Relaxed structures: Ti3Pd on amorphous Al2O3

The learned potential PET-MAD made the oxide and the electrode by melting and quenching. DFT then relaxed the atoms toward forces of 0.1 eV/Å.

A periodic stack of oxide and electrode (Al58O87Pd18Ti54), relaxed in r2SCAN:
217
Lattice="10.5 0 0 0 10.5 0 0 0 26.3885" pbc="T T T"
Al 2.208 2.036 0.027
O 7.587 7.937 0.06
Al 10.028 3.013 0.4
O 7.002 5.116 0.566
O 1.896 5.694 0.603
Al 0.241 6.053 0.705
O 6.26 2.49 1.063
O 4.164 4.268 1.105
O 9.111 1.544 1.185
O 1.21 2.975 1.179
O 2.896 9.019 1.255
O 9.86 4.657 1.393
Al 4.992 9.666 1.425
O 6.732 10.201 1.374
Al 10.019 0.013 1.494
Al 7.404 1.297 1.666
O 3.301 1.686 1.711
Al 7.361 8.516 1.772
Al 2.805 5.06 1.914
Al 4.722 2.786 1.976
O 0.354 7.356 1.989
O 5.593 8.059 1.963
O 1.028 0.55 2.107
Al 7.228 5.417 2.267
Al 2.021 7.903 2.318
O 8.058 6.994 2.538
O 8.947 9.393 2.542
O 3.167 6.634 2.714
Al 2.66 0.064 2.801
Al 1.609 2.352 2.832
O 4.428 10.2 3.029
O 7.938 4.043 3.147
Al 9.678 4.242 3.118
O 5.779 5.705 3.23
Al 4.779 7.132 3.248
O 2.461 4.002 3.342
Al 9.611 7.379 3.277
O 7.552 1.357 3.413
O 0.024 2.819 3.641
O 5.409 3.054 3.608
O 1.87 9.083 3.616
O 9.89 5.708 4.037
O 2.334 1.254 4.117
Al 8.238 10.348 4.053
Al 7.267 2.88 4.412
Al 5.341 4.572 4.508
O 6.868 9.449 4.479
Al 5.146 9.683 4.602
O 9.874 0.158 4.686
O 4.595 7.977 4.781
O 10.295 7.946 4.859
Al 0.722 9.48 4.917
Al 10.075 1.893 5.123
Al 2.666 4.333 5.124
O 4.04 5.478 5.207
O 8.506 2.413 5.562
O 6.617 4.194 5.6
Al 0.028 6.287 5.583
O 4.363 0.187 5.823
O 1.449 5.321 5.84
Al 2.71 1.222 5.901
O 3.43 2.992 5.982
O 0.949 2.151 6.136
Al 4.367 6.953 6.337
O 1.617 10.056 6.277
O 6.031 6.594 6.91
Al 6.666 4.946 7.273
O 10.105 6.203 7.269
O 4.336 8.39 7.492
Al 4.661 10.192 7.549
Pd 8.141 2.106 7.931
Ti 3.911 3.24 7.908
Ti 1.483 5.518 7.939
Ti 0.894 2.456 7.985
Ti 1.104 10.216 8.152
Ti 6.23 8.021 8.408
Pd 8.714 9.629 8.723
Pd 3.237 1.093 8.829
Ti 9.651 7.266 8.784
Ti 2.803 8.03 8.881
Pd 6.204 3.585 9.245
Ti 9.392 4.244 9.192
Ti 6.549 0.674 9.502
Pd 7.417 6.032 9.577
Ti 9.708 1.396 9.677
Ti 1.989 3.617 9.906
Ti 3.789 5.433 9.897
Ti 0.578 8.849 10.549
Ti 1.145 6.091 10.715
Ti 4.219 10.071 10.698
Pd 5.473 7.5 10.839
Ti 1.71 1.031 10.9
Ti 4.532 2.534 10.872
Ti 7.885 8.661 10.972
Ti 7.77 2.763 11.335
Ti 9.079 5.907 11.515
Ti 10.308 3.268 11.602
Ti 5.975 5.038 11.66
Ti 3.056 7.763 11.716
Ti 9.447 0.34 12.078
Ti 2.665 4.326 12.332
Pd 6.389 0.875 12.437
Pd 1.64 9.875 12.779
Ti 9.787 8.202 12.907
Ti 5.664 9.051 12.973
Ti 3.82 1.175 13.151
Pd 1.44 2.089 13.381
Pd 5.263 3.4 13.467
Ti 7.256 6.923 13.482
Pd 7.918 4.489 13.597
Ti 4.451 6.299 13.613
Pd 9.199 2.047 13.901
Ti 1.647 6.643 13.866
Ti 10.474 4.798 13.997
Ti 3.313 8.917 14.383
Ti 7.903 9.803 14.466
Ti 0.14 10.219 14.762
Ti 7.047 2.28 15.006
Ti 3.161 3.879 15.079
Ti 5.13 0.18 15.281
Ti 9.423 7.082 15.322
Ti 5.889 8.166 15.58
Ti 2.546 0.758 15.68
Ti 0.562 2.639 15.705
Ti 6.122 5.086 15.721
Pd 3.533 6.681 15.96
Pd 1.288 8.432 16.277
Ti 8.837 4.494 16.447
Ti 1.109 5.342 16.602
Pd 8.826 1.566 16.731
Ti 5.147 2.651 16.733
Pd 9.001 9.318 16.785
Ti 3.639 8.92 17.413
Ti 6.655 10.311 17.378
Ti 0.645 0.416 17.503
Ti 2.479 2.714 17.514
Ti 4.016 4.95 17.647
Ti 7.136 6.932 17.611
Pd 9.625 7.042 18.005
Pd 4.213 0.761 18.126
Ti 0.009 3.292 18.301
Ti 7.421 3.231 18.393
O 1.938 4.561 18.46
O 3.703 8.204 19.216
Al 8.893 5.298 19.41
O 6.288 7.2 19.509
Al 5.39 8.874 19.542
O 7.127 9.66 19.681
O 7.234 4.641 19.793
O 4.159 5.291 19.839
Al 1.732 1.793 19.932
O 8.241 2.02 19.863
Al 2.381 5.28 20.006
Al 8.188 8.139 20.007
O 0.276 3.055 20.246
Al 5.847 5.615 20.252
O 1.758 6.883 20.359
Al 7.163 0.766 20.483
O 0.503 0.554 20.559
Al 9.638 1.674 20.994
O 9.874 5.483 20.961
Al 3.248 7.896 20.961
Al 0.18 7.103 21.129
O 9.665 8.556 21.093
O 4.798 8.958 21.274
O 5.835 1.143 21.528
O 2.653 1.4 21.518
O 1.981 4.45 21.586
O 8.484 0.445 21.77
O 7.467 7.907 21.752
Al 1.495 0.099 21.927
Al 0.194 4.126 21.874
O 2.182 8.987 21.887
Al 4.293 1.659 22.098
O 6.099 5.463 22.096
O 3.547 6.631 22.354
O 10.237 2.498 22.484
O 4.51 3.401 22.523
Al 8.512 9.227 22.478
Al 3.339 4.844 22.624
Al 5.379 9.56 22.832
Al 6.646 6.947 22.919
O 0.52 7.025 22.934
O 7.626 2.929 23.088
Al 6.184 3.926 23.066
Al 1.422 8.453 23.406
O 6.997 9.95 23.39
O 4.348 0.455 23.507
O 9.979 4.686 23.541
O 0.785 10.152 23.508
Al 7.498 1.146 23.586
O 5.362 7.938 23.671
O 9.161 8.382 23.911
Al 9.389 2.975 24.024
Al 9.601 6.379 23.967
O 7.652 6.285 24.237
Al 3.934 6.949 24.227
O 3.25 5.186 24.338
O 9.073 1.107 24.354
O 2.662 8.239 24.695
O 5.836 4.178 24.817
Al 0.161 0.568 24.945
O 6.437 1.673 25.008
Al 4.77 1.177 25.106
O 0.478 2.354 25.343
O 3.693 2.574 25.525
Al 9.09 8.392 25.634
O 8.665 3.423 25.666
Al 4.253 4.539 25.657
O 4.915 6.402 25.684
O 10.006 6.814 25.7
O 1.882 0.388 25.756
Al 6.702 6.434 25.802
Al 6.933 3.325 25.942
Al 2.894 9.501 25.947
O 4.515 10.23 26.156
O 10.002 9.777 26.252

A periodic stack of oxide and electrode (Al58O87Pd18Ti54), relaxed in r2SCAN:
217
Lattice="10.5 0 0 0 10.5 0 0 0 27.1165" pbc="T T T"
O 7.373 8.802 0.001
O 6.684 3.743 0.328
Al 3.332 6.087 0.259
O 9.504 4.638 0.511
O 6.925 6.222 0.516
Al 6.223 2.048 0.598
O 3.469 4.383 0.632
Al 0.839 0.758 0.699
O 4.471 1.605 0.689
Al 4.026 10.348 0.863
Al 3.161 2.789 1.016
O 2.206 10.062 0.961
O 1.524 6.282 1.152
Al 6.185 7.783 1.207
Al 1.606 8.115 1.179
Al 7.892 4.94 1.317
O 4.541 6.977 1.479
O 10.244 8.381 1.453
Al 0.138 5.399 1.708
O 5.459 9.613 1.657
O 0.235 1.427 2.231
O 6.709 1.536 2.224
O 9.143 6.197 2.417
O 2.821 2.561 2.732
O 7.109 7.859 2.706
O 8.599 9.984 2.749
Al 6.806 10.261 2.743
O 2.422 8.144 2.835
Al 8.966 8.153 2.838
O 7.584 4.273 2.937
O 0.705 4.328 2.965
Al 3.808 6.935 3.117
Al 1.125 2.623 3.333
Al 6.959 2.721 3.548
Al 9.733 0.675 3.618
O 3.442 5.34 3.603
Al 3.6 3.683 3.943
Al 8.376 5.607 4.02
O 8.361 1.845 4.246
O 5.244 2.9 4.248
Al 1.566 8.572 4.317
O 0.143 9.63 4.394
O 6.428 9.778 4.361
O 8.785 7.513 4.519
O 4.763 7.639 4.462
Al 6.596 7.836 4.514
O 0.518 1.633 4.673
Al 1.01 5.095 4.724
O 9.726 4.898 4.901
O 6.848 5.981 4.94
O 1.302 6.903 4.923
O 2.037 3.583 5
O 2.593 9.169 5.614
Al 5.024 2.382 6.016
Al 4.067 8.194 5.987
O 3.393 1.602 6.053
Al 8.276 1.927 6.082
Al 6.561 10.082 6.122
O 8.709 0.161 6.248
Al 1.414 2.162 6.209
O 7.782 3.689 6.195
Al 10.334 10.008 6.184
O 6.461 1.381 6.305
Al 8.651 7.63 6.313
O 7.06 8.346 6.271
O 5.052 4.106 6.54
Al 6.695 5.076 6.532
Al 9.472 4.452 6.619
O 4.835 9.66 6.595
O 0.846 5.24 6.731
O 9.968 2.659 6.844
Al 1.396 7.022 6.759
O 10.239 8.311 6.832
Al 3.208 0.012 6.89
O 1.161 0.402 6.987
O 8.484 6.014 7.013
O 3.249 7.036 7.051
Ti 4.442 4.71 8.251
Pd 2.349 2.769 8.711
Ti 0.916 5.163 8.686
Ti 9.838 2.795 8.893
Ti 8.652 5.771 8.996
Ti 2.864 7.465 9.038
Ti 0.091 7.955 8.998
Ti 1.246 0.32 9.086
Pd 6.836 3.696 9.194
Pd 5.884 6.543 9.17
Pd 3.68 0.155 9.433
Pd 9.195 0.265 9.425
Pd 6.507 0.686 9.685
Pd 7.82 8.458 9.816
Ti 4.636 2.509 10.087
Pd 3.071 4.93 10.359
Ti 5.208 8.802 10.52
Ti 1.334 3.204 10.999
Pd 9.002 4.088 10.98
Ti 0.876 6.583 11.132
Ti 5.996 5.11 11.152
Ti 2.315 9.054 11.267
Ti 8.461 6.677 11.486
Ti 10.196 1.35 11.607
Ti 10.067 8.992 11.567
Ti 7.712 10.401 11.742
Ti 7.037 2.634 11.791
Pd 2.572 1.126 11.913
Ti 3.775 6.851 11.914
Ti 5.1 0.703 12.205
Ti 4.115 3.472 12.622
Ti 10.272 4.603 13.046
Ti 6.631 8.047 13.017
Pd 2.283 5.134 13.268
Ti 1.414 7.804 13.493
Ti 4.163 9.055 13.556
Ti 8.844 2.038 13.813
Ti 7.835 4.77 13.805
Ti 9.171 7.296 13.878
Pd 9.375 9.871 13.939
Ti 1.481 10.38 13.948
Ti 5.324 5.625 13.981
Ti 1.27 2.617 14.065
Ti 6.572 0.061 14.6
Ti 3.905 1.25 14.627
Ti 6.065 2.874 14.566
Ti 3.154 7.005 15.339
Ti 3.58 3.948 15.417
Ti 0.608 5.794 15.385
Ti 9.652 3.69 15.83
Ti 5.672 8.051 15.8
Pd 8.256 6.355 16.033
Ti 0.413 8.447 15.996
Ti 10.144 0.847 16.129
Ti 8.23 8.983 16.243
Ti 3.186 9.677 16.157
Pd 1.955 1.814 16.501
Ti 7.703 1.859 16.632
Ti 6.417 4.593 16.581
Ti 4.906 2.221 17.09
Pd 1.626 4.496 17.233
Pd 4.329 5.823 17.268
Ti 6.196 10.112 17.516
Ti 9.876 6.216 17.906
Pd 1.765 7.34 17.872
Ti 4.064 8.222 18.236
Ti 1.247 10.155 18.193
Ti 6.998 7.353 18.287
Ti 10.111 2.475 18.441
Pd 8.149 4.409 18.37
Ti 8.925 10.392 18.652
Ti 7.216 2.038 19.195
O 4.214 9.015 19.996
O 1.632 10.433 20.107
O 0.584 2.624 20.151
O 7.098 7.612 20.197
Al 6.028 9.155 20.212
Al 1.346 6.693 20.275
Al 6.674 4.563 20.471
O 5.065 5.162 20.478
O 9.589 9.931 20.493
Al 0.161 0.915 20.604
O 6.563 2.78 20.837
O 2.154 5.188 20.776
Al 2.783 9.397 20.913
O 10.062 7.068 20.988
Al 1.336 3.696 21.334
Al 8.236 6.871 21.324
Al 3.836 4.667 21.545
O 2.251 7.774 21.48
Al 9.921 8.721 21.684
O 2.923 3.104 21.901
O 7.611 5.373 22.009
O 5.869 9.316 21.97
O 7.59 0.744 22.231
O 0.095 1.18 22.431
Al 6.378 2.188 22.512
O 8.387 8.283 22.493
O 2.998 10.242 22.451
O 0.338 4.278 22.596
O 5.171 3.635 22.91
O 0.417 9.214 23.009
Al 7.362 9.662 23.03
Al 8.954 1.45 23.135
O 3.727 5.717 23.064
Al 2.802 7.189 23.075
O 5.005 1.171 23.239
Al 4.707 9.86 23.195
Al 3.724 2.42 23.348
Al 1.484 0.193 23.413
O 7.891 2.893 23.363
Al 7.819 4.628 23.639
Al 0.439 5.244 23.968
O 1.268 6.837 23.992
O 3.799 8.368 23.991
O 2.173 1.663 24.163
Al 4.687 4.82 24.306
O 8.73 0.19 24.396
O 6.214 9.557 24.382
O 9.238 5.143 24.616
Al 0.485 8.38 24.575
O 6.483 4.938 24.785
O 3.662 3.45 24.894
O 1.691 9.65 25.03
Al 2.08 2.882 25.443
O 1 4.291 25.413
Al 3.179 8.858 25.576
O 9.451 2.489 25.767
O 9.853 8.012 25.769
Al 8.738 0.984 25.948
O 4.511 5.846 25.945
Al 9.807 4.114 25.982
Al 6.301 9.841 26.076
O 4.507 9.758 26.359
O 7.004 0.946 26.54
Al 6.059 5.183 26.492
O 2.656 7.744 26.804
O 9.84 0.079 27.034
O 1.824 2.122 27.081
Al 9.249 8.858 27.11

A periodic stack of oxide and electrode (Al58O87Pd18Ti54), relaxed in r2SCAN:
217
Lattice="10.5 0 0 0 10.5 0 0 0 27.203" pbc="T T T"
O 4.102 2.185 0.132
O 6.337 3.767 0.16
O 9.775 7.217 0.175
Al 4.65 3.859 0.443
Al 5.371 8.458 0.404
O 5.463 10.174 0.366
O 10.462 1.505 0.654
O 7.102 7.99 0.816
Al 0.14 3.266 0.884
Al 2.013 5.141 0.919
O 3.811 8.139 1.132
Al 5.219 1.119 1.2
O 0.106 9.402 1.247
Al 7.389 3.369 1.473
O 1.76 3.519 1.68
O 9.138 3.74 1.698
O 6.873 1.658 1.901
O 1.268 6.428 1.862
Al 10.404 7.668 1.903
Al 0.311 0.449 2.082
O 4.327 3.962 2.219
O 5.587 6.847 2.632
O 8.857 6.792 2.618
Al 7.238 7.608 2.631
O 4.232 1.315 2.693
Al 2.955 2.689 2.746
O 7.075 4.61 2.687
O 1.803 0.954 2.836
Al 3.968 7.629 2.757
Al 5.421 5.105 3.047
Al 7.631 0.559 3.11
O 9.416 0.579 3.122
Al 8.884 5.021 3.177
O 7.14 9.336 3.216
Al 3.201 0.211 3.64
O 3.218 6.258 3.587
O 0.164 4.883 3.697
Al 1.388 6.264 3.713
O 0.561 7.895 3.721
O 3.763 9.032 3.858
O 2.562 3.203 4.468
O 7.641 1.119 4.816
O 5.295 5.063 4.781
O 7.118 7.228 4.787
Al 9.546 0.72 4.939
Al 0.891 3.801 4.945
O 8.261 4.705 4.921
O 10.13 2.434 5.024
Al 7.232 8.954 5.034
Al 10.474 8.669 5.197
O 3.256 0.784 5.294
O 8.899 9.442 5.275
Al 3.669 5.606 5.431
O 1.818 5.677 5.449
Al 6.839 5.642 5.513
O 0.626 10.343 5.456
Al 4.286 8.912 5.614
O 5.826 9.745 5.718
Al 3.541 2.445 5.965
Al 9.049 3.521 5.978
O 4.165 7.167 6.157
Al 6.735 1.171 6.43
O 5.315 2.297 6.418
O 10.381 7.427 6.427
O 0.037 4.347 6.488
Al 1.963 0.248 6.602
O 2.866 9.214 6.622
O 3.721 4.191 6.722
Al 0.725 5.933 6.937
O 8.044 2.537 6.983
O 2.2 2.002 7.228
O 6.611 5.079 7.169
Al 5.401 3.705 7.657
Ti 3.184 7.714 7.828
Pd 7.781 10.026 8.125
Ti 9.757 8.211 8.159
Ti 2.317 3.797 8.352
Ti 8.362 2.377 8.874
Ti 7.518 5.129 8.968
Pd 1.708 6.199 9.143
Pd 4.964 8.688 9.082
Pd 1.261 9.196 9.27
Ti 1.515 1.261 9.393
Ti 7.214 7.729 9.466
Pd 10.457 4.088 9.652
Ti 6.203 0.446 9.755
Pd 3.829 2.759 9.988
Ti 4.793 5.766 10.076
Ti 9.504 10.458 10.05
Ti 6.234 3.214 10.294
Ti 9.955 6.94 10.336
Pd 3.439 10.443 10.571
Ti 2.949 7.875 10.795
Ti 2.385 4.63 11.294
Ti 10.487 2.222 11.398
Pd 8.372 3.919 11.483
Pd 7.938 1.238 11.56
Ti 6.949 6.085 11.729
Ti 5.527 8.688 11.697
Ti 8.11 8.857 11.685
Ti 0.911 9.631 12.009
Pd 5.22 1.21 12.065
Ti 2.617 1.771 12.277
Ti 10.339 5.312 12.287
Ti 4.827 3.85 12.478
Ti 4.255 6.454 12.764
Pd 1.657 7.106 12.952
Ti 3.431 9.546 13.4
Ti 9.574 0.267 13.546
Ti 7.461 2.704 13.729
Ti 9.389 7.823 13.654
Ti 6.681 10.496 13.769
Pd 8.32 5.385 13.934
Ti 10.415 3.183 14.014
Ti 6.621 7.72 13.964
Ti 2.616 3.986 14.148
Ti 4.443 1.644 14.556
Ti 5.512 4.493 14.716
Ti 1.661 1.041 14.808
Ti 0.807 8.847 14.868
Ti 0.703 5.79 15
Ti 3.445 7.053 15.341
Ti 5.044 9.304 15.62
Ti 8.034 9.386 15.891
Ti 9.525 1.531 15.972
Ti 8.531 4.206 16.101
Ti 6.248 6.373 16.166
Ti 6.653 1.522 16.267
Ti 9.231 6.98 16.392
Ti 0.866 3.54 16.592
Pd 3.402 4.826 16.629
Ti 2.662 9.586 16.838
Ti 3.642 1.975 16.988
Pd 1.473 7.098 17.212
Pd 10.386 9.504 17.22
Ti 5.957 3.867 17.362
Pd 1.252 1.273 17.648
Pd 6.84 8.255 17.843
Ti 4.195 7.488 18.024
Pd 8.075 0.299 18.079
Ti 5.19 10.307 18.187
Ti 7.674 5.716 18.288
Ti 8.733 2.977 18.4
Ti 10.325 5.388 18.53
Ti 9.266 8.088 19.004
O 3.41 7.594 19.948
Al 6.869 3.765 20.19
O 1.064 5.067 20.192
Al 1.879 6.684 20.248
O 4.97 10.209 20.182
O 8.344 2.748 20.315
O 0.504 7.83 20.283
O 5.545 2.602 20.812
Al 3.791 9.075 20.884
O 0.38 2.214 20.956
Al 8.487 6.334 20.982
O 8.2 8.111 21.035
O 2.266 10.094 20.986
Al 5.858 0.862 21.187
O 2.755 2.728 21.191
Al 0.722 9.245 21.233
O 9.883 10.372 21.198
Al 1.224 3.727 21.297
Al 9.204 1.634 21.372
O 7.21 5.118 21.432
O 7.547 0.595 21.536
Al 1.794 1.235 21.486
Al 4.273 3.329 21.831
Al 8.402 9.598 21.875
O 4.546 5.052 22.014
O 2.125 6.515 22.141
O 9.481 6.301 22.511
O 4.146 8.414 22.522
O 5.06 0.517 22.737
Al 6.255 4.955 22.911
Al 3.874 6.546 22.852
O 0.611 8.659 22.904
Al 0.615 6.898 23.015
O 1.202 0.811 23.136
O 9.294 2.343 23.099
O 1.185 3.766 23.144
O 6.238 3.174 23.191
O 3.9 2.958 23.568
O 5.701 6.476 23.629
O 8.771 9.78 23.616
Al 7.825 2.856 23.917
Al 5.251 1.787 24.01
Al 0.498 2.205 24.047
Al 4.487 9.645 23.978
Al 0.066 10.022 24.004
Al 2.614 3.937 24.242
O 7.906 4.625 24.198
Al 8.883 6.041 24.185
O 3.228 5.644 24.445
O 6.205 9.222 24.589
O 7.012 1.459 24.746
O 0.085 6.265 24.664
Al 6.28 7.482 24.899
Al 7.65 10.306 24.922
O 4.178 0.705 24.99
O 3.448 8.547 25.041
O 10.223 1.022 25.151
O 1.948 2.671 25.334
O 7.993 7.207 25.261
O 0.473 9.133 25.506
Al 3.58 6.602 25.954
Al 3.006 1.391 26.115
Al 2.12 8.926 26.127
O 5.251 7.181 26.283
Al 0.404 6.372 26.373
O 8.569 9.83 26.39
O 1.973 7.146 26.546
Al 10.441 0.032 26.661
O 2.027 0.086 26.755
Al 8.396 8.12 26.827
O 0.597 4.721 27.036
O 3.514 5.126 27.129

A periodic stack of oxide and electrode (Al58O87Pd18Ti54), relaxed in r2SCAN:
217
Lattice="10.5 0 0 0 10.5 0 0 0 26.834" pbc="T T T"
Al 2.045 8.573 0.007
O 1.97 1.777 0.063
O 7.839 10.12 0.06
O 4.651 3.154 0.24
Al 3.789 1.579 0.341
Al 9.691 10.07 0.283
Al 2.126 5.845 0.352
O 5.857 7.68 0.523
O 1.068 9.846 0.625
O 5.185 0.37 0.75
Al 9.361 5.692 0.655
Al 4.81 9.142 0.721
Al 6.271 3.54 0.784
O 8.736 3.997 0.841
O 9.884 1.212 0.979
O 0.516 5.449 1.129
Al 6.861 0.452 1.215
O 7.188 2.152 1.257
O 2.512 7.387 1.324
Al 1.206 1.052 1.48
O 8.312 6.78 1.491
Al 6.589 6.601 1.718
O 2.773 4.752 1.808
O 5.846 4.998 1.778
O 9.593 9.027 1.799
Al 8.985 2.442 1.926
O 3.086 1.466 2.121
O 4.221 9.111 2.434
Al 1.147 4.405 2.465
O 0.313 2.84 2.65
Al 4.27 4.994 2.661
Al 8.18 8.455 2.729
O 6.927 9.87 2.672
Al 3.126 7.798 2.906
O 0.83 0.311 3.191
Al 0.235 9.153 3.202
O 6.777 7.404 3.268
O 4.28 6.566 3.432
O 8.35 1.961 3.509
Al 3.73 2.038 3.625
Al 5.351 9.808 3.644
O 4.444 3.713 3.846
O 1.653 8.139 3.877
O 5.241 1.065 3.981
O 1.123 5.001 4.096
O 9.302 8.58 4.147
Al 0.64 1.771 4.174
Al 7.003 1.552 4.553
O 2.261 2.509 4.561
Al 5.77 7.203 4.699
O 4.976 8.759 5.016
O 8.785 4.756 5.111
O 6.576 3.039 5.45
Al 10.376 5.211 5.367
Al 5.183 4.074 5.475
Al 2.267 4.186 5.483
Al 1.698 7.453 5.617
O 10.421 1.396 5.713
O 5.557 5.761 5.667
O 7.468 0.395 5.775
Al 9.04 8.01 5.801
O 2.602 5.971 5.926
O 10.48 6.922 5.898
O 7.336 7.551 5.953
Al 7.962 3.803 6.267
O 0.725 4.024 6.391
O 3.771 3.784 6.491
Al 8.989 0.709 6.627
O 2.344 8.735 6.606
O 9.232 9.379 6.879
Al 0.292 2.495 7.212
O 8.849 2.587 7.2
Al 6.509 6.499 7.243
Ti 4.327 8.794 7.231
O 7.189 4.818 7.431
Ti 7.043 9.322 7.602
O 1.921 1.916 7.684
Ti 3.632 5.749 7.708
Ti 3.573 2.651 8.257
Al 1.756 8.802 8.351
Pd 4.864 0.328 8.686
Ti 9.382 9.676 8.881
Ti 8.895 2.05 9.245
Ti 0.141 6.449 9.208
Ti 1.249 1.07 9.336
Ti 6.835 4.583 9.293
Pd 8.093 7.047 9.426
Ti 5.366 7.314 9.448
Pd 1.526 4.164 9.71
Ti 2.639 6.947 10.053
Ti 6.877 0.11 10.222
Pd 5.817 2.47 10.24
Ti 4.128 4.681 10.262
Pd 9.206 4.547 10.459
Ti 3.617 9.582 10.465
Ti 0.847 8.946 10.774
Ti 3.198 1.986 10.924
Pd 9.579 0.519 11.268
Ti 8.253 8.523 11.431
Ti 0.318 2.755 11.71
Ti 7.174 5.664 11.885
Pd 5.746 8.734 11.858
Ti 10.076 6.769 11.959
Ti 1.897 5.157 12.066
Ti 4.343 6.608 12.099
Ti 7.619 2.579 12.166
Ti 4.871 0.852 12.602
Ti 1.768 0.41 12.669
Ti 5.303 3.798 12.959
Ti 2.411 8.292 13.067
Pd 7.672 10.437 13.141
Pd 9.539 4.599 13.247
Ti 2.837 2.766 13.415
Ti 10.229 9.1 13.392
Ti 9.472 1.585 14.07
Pd 5.828 6.39 14.085
Ti 8.296 7.312 14.104
Ti 5.761 9.192 14.348
Pd 3.106 5.304 14.375
Ti 0.65 6.582 14.571
Pd 3.582 0.117 14.737
Ti 7.614 4.116 14.745
Ti 6.227 1.763 14.831
Ti 0.741 3.657 14.891
Ti 1.453 9.179 15.451
Pd 1.029 1.152 15.726
Ti 3.764 7.624 15.674
Ti 8.091 10.007 15.82
Ti 5.12 4.819 15.951
Ti 3.549 2.524 16.075
Ti 6.548 7.599 16.41
Pd 9.627 7.943 16.402
Pd 9.079 2.27 16.56
Ti 9.423 5.075 16.611
Ti 1.822 5.229 16.81
Ti 5.551 10.179 16.849
Pd 2.873 9.996 17.366
Ti 6.086 2.837 17.452
Pd 1.688 7.55 17.721
Ti 0.119 10.022 17.862
Ti 1.154 2.8 17.952
Ti 6.63 5.696 18.284
Ti 8.003 0.865 18.393
Ti 3.743 4.255 18.354
O 8.726 5.574 18.435
Ti 7.52 8.867 18.369
Ti 3.908 1.378 18.533
Ti 4.459 7.909 18.538
Al 9.85 7.089 18.848
O 2.7 2.657 19.357
Al 9.757 4.518 19.471
Pd 5.843 0.145 19.608
O 0.391 9.664 19.743
O 0.214 3.039 19.827
Al 1.9 6.398 19.899
O 8.714 8.077 19.952
O 0.122 5.906 20.14
O 8.826 0.827 20.227
O 3.058 5.016 20.394
Al 4.873 5.759 20.4
O 6.781 6.199 20.374
O 4.148 7.398 20.532
O 8.464 3.911 20.644
Al 9.39 2.366 20.781
Al 9.356 9.694 20.84
Al 2.565 3.381 20.978
Al 1.451 9.195 21.09
Al 4.29 0.653 21.447
O 3.063 9.792 21.402
O 1.599 7.434 21.457
Al 7.433 7.566 21.45
Al 7.261 4.822 21.644
O 3.899 2.39 21.777
O 5.425 4.784 21.79
Al 4.161 8.42 22.016
O 8.11 9.183 22.014
O 5.915 8.257 22.242
O 0.162 9.786 22.175
O 1.595 3.675 22.385
Al 6.541 9.99 22.403
O 9.601 2.199 22.503
O 7.943 6.211 22.624
Al 5.151 3.303 22.663
O 6.909 3.11 22.813
Al 0.881 6.425 22.791
O 4.887 0.053 23.043
Al 0.047 3.398 23.449
O 10.223 5.163 23.384
Al 8.112 2.023 23.512
O 2.407 5.847 23.514
O 10.408 7.625 23.724
O 7.49 0.41 23.819
O 3.621 8.318 23.751
Al 0.178 9.406 23.924
Al 2.495 4.132 24.049
O 4.254 3.701 24.117
Al 8.993 6.54 24.11
O 1.571 10.267 24.532
O 1.337 2.859 24.606
O 8.992 2.937 24.744
Al 3.209 6.864 24.706
Al 4.222 9.908 24.657
O 7.768 7.737 24.911
Al 7.736 9.634 25.14
Al 1.989 1.307 25.205
O 4.899 6.297 25.209
O 5.863 9.286 25.22
O 9.579 9.745 25.292
O 3.761 1.026 25.369
Al 6.111 7.553 25.499
Al 4.707 4.45 25.667
O 9.07 5.633 25.736
O 1.814 7.148 25.848
Al 8.34 4.032 25.87
O 2.93 4.898 25.878
O 6.588 4.243 26
O 3.61 9.071 26.308
